Relaxed surfaces of RbLiPbO3 (Cmcm)

Miller indices refer to the conventional cell with roughly a = 5.7 Å, b = 11.1 Å, c = 5.8 Å. A slab's termination, or an adsorbate's site, needn't be the most stable one. Unless it was free, the lattice is the bulk crystal's, which may come from another functional.

A (110) slab (6 Li, 18 O, 6 Pb and 6 Rb atoms), relaxed in r2SCAN+rVV10 with the first 14 atoms held:
36
Lattice="5.8219 0 0 0 6.1837 0 0 0 30.5154" pbc="T T F"
Li 1.455 4.122 12.324
Li 4.366 5.528 13.071
Rb 1.455 0.889 13.89
O 4.366 1.039 13.97
O 0 4.141 13.987
O 2.911 4.141 13.987
Pb 4.366 2.83 14.92
Pb 1.455 4.103 15.595
O 0 2.793 16.528
O 2.911 2.793 16.528
O 1.455 5.894 16.546
Rb 4.366 6.045 16.626
Li 1.455 1.405 17.445
Li 4.366 2.811 18.191
Li 4.366 1.983 8.496
Rb 1.455 3.548 8.648
O 4.366 3.767 8.8
O 2.961 0.805 8.976
O 5.772 0.805 8.976
Pb 4.366 5.551 9.763
Pb 1.455 0.637 10.5
O 1.455 2.436 11.436
O 0.003 5.464 11.38
O 2.908 5.464 11.38
Rb 4.366 2.625 11.555
Rb 1.455 4.308 18.96
O 2.914 1.469 19.135
O 5.819 1.469 19.135
O 4.366 4.497 19.08
Pb 4.366 0.113 20.015
Pb 1.455 1.383 20.753
O 0.05 6.129 21.54
O 2.861 6.129 21.54
O 1.455 3.167 21.715
Rb 4.366 3.385 21.867
Li 1.455 4.951 22.019
